Relaxed structures: Hg0.5Zn0.5S0.0625Se0.9375/Cd0.8125Mg0.1875S on InP(001)

Each layer is strained to the substrate's lattice, and an alloy is one quasirandom cell.

A superlattice of the two layers (Cd19Hg12Mg5S26Se22Zn12), relaxed in r2SCAN:
96
Lattice="8.3226 0 0 0 8.3226 0 0 0 34.8024" pbc="T T T"
Zn 0.021 4.153 0.61
Zn 4.138 4.156 0.617
Hg 0.06 0.005 0.706
Zn 4.081 0.015 0.687
Se 6.239 4.135 1.898
Se 2.081 4.052 1.988
S 2.225 0.107 2.121
Se 6.102 8.312 2.057
Zn 2.117 2.051 3.444
Hg 2.114 6.236 3.498
Hg 6.186 2.119 3.636
Hg 6.172 6.152 3.589
Se 0.162 2.083 4.934
Se 3.974 2.224 5.083
Se 0.008 6.26 5.106
Se 4.122 6.133 5.258
Hg 4.12 0.078 6.633
Zn 4.109 4.128 6.646
Hg 0.066 0.074 6.663
Hg 0.079 4.123 6.669
Se 6.118 4.019 8.059
Se 6.244 0.121 8.221
Se 2.228 4.162 8.226
Se 2.092 0.001 8.368
Zn 2.121 2.118 9.614
Zn 6.189 2.114 9.611
Zn 2.12 6.206 9.623
Hg 6.166 6.184 9.629
Se 0.001 2.233 10.869
Se 4.149 2.089 11.024
Se 0.124 6.127 11.024
Se 4.005 6.265 11.186
Hg 0.098 0.076 12.415
Zn 0.043 4.127 12.419
Zn 4.122 4.128 12.423
Zn 4.066 0.077 12.478
Se 6.247 4.137 13.667
Se 6.131 0.013 13.772
Se 2.08 4.013 13.821
S 2.212 0.159 13.916
Hg 2.115 6.269 15.234
Zn 2.119 2.042 15.318
Hg 6.203 6.195 15.322
Hg 6.214 2.106 15.4
Se 0.141 2.067 16.794
Se 4.022 2.152 16.881
Se 0.018 6.265 16.873
Se 4.139 6.18 16.966
Cd 4.168 0.023 18.437
Cd 0.028 4.149 18.423
Cd 0.01 0.024 18.47
Mg 4.158 4.147 18.484
S 6.206 4.205 19.837
S 2.098 0.003 19.922
S 2.141 4.155 19.851
S 6.24 8.283 19.926
Cd 2.107 2.099 21.342
Cd 6.231 2.107 21.303
Cd 2.109 6.22 21.337
Mg 6.235 6.219 21.271
S 8.32 2.087 22.744
S 4.249 6.17 22.729
S 8.257 6.23 22.667
S 4.179 2.143 22.806
Cd 4.176 8.296 24.14
Mg 4.173 4.177 24.164
Cd 8.318 4.183 24.18
Cd 8.32 8.296 24.156
S 2.146 4.164 25.547
S 6.18 4.158 25.56
S 2.091 8.316 25.605
S 6.242 8.319 25.619
Cd 6.227 2.095 27.044
Cd 2.099 6.222 27.049
Cd 6.224 6.22 27.041
Cd 2.099 2.097 27.053
S 4.172 2.128 28.548
S 8.315 2.089 28.496
S 4.166 6.184 28.527
S 8.317 6.228 28.472
Mg 4.184 4.167 29.906
Cd 4.185 8.308 29.931
Cd 8.291 8.308 29.931
Cd 8.279 4.17 29.968
S 2.154 4.17 31.256
S 2.076 8.308 31.349
S 6.146 4.24 31.374
S 6.238 8.243 31.443
Cd 2.115 2.108 32.728
Cd 6.197 2.096 32.767
Cd 2.114 6.206 32.772
Mg 6.2 6.221 32.842
S 0.011 2.2 34.136
S 8.294 6.118 34.141
S 4.137 2.064 34.263
S 4.172 6.26 34.27
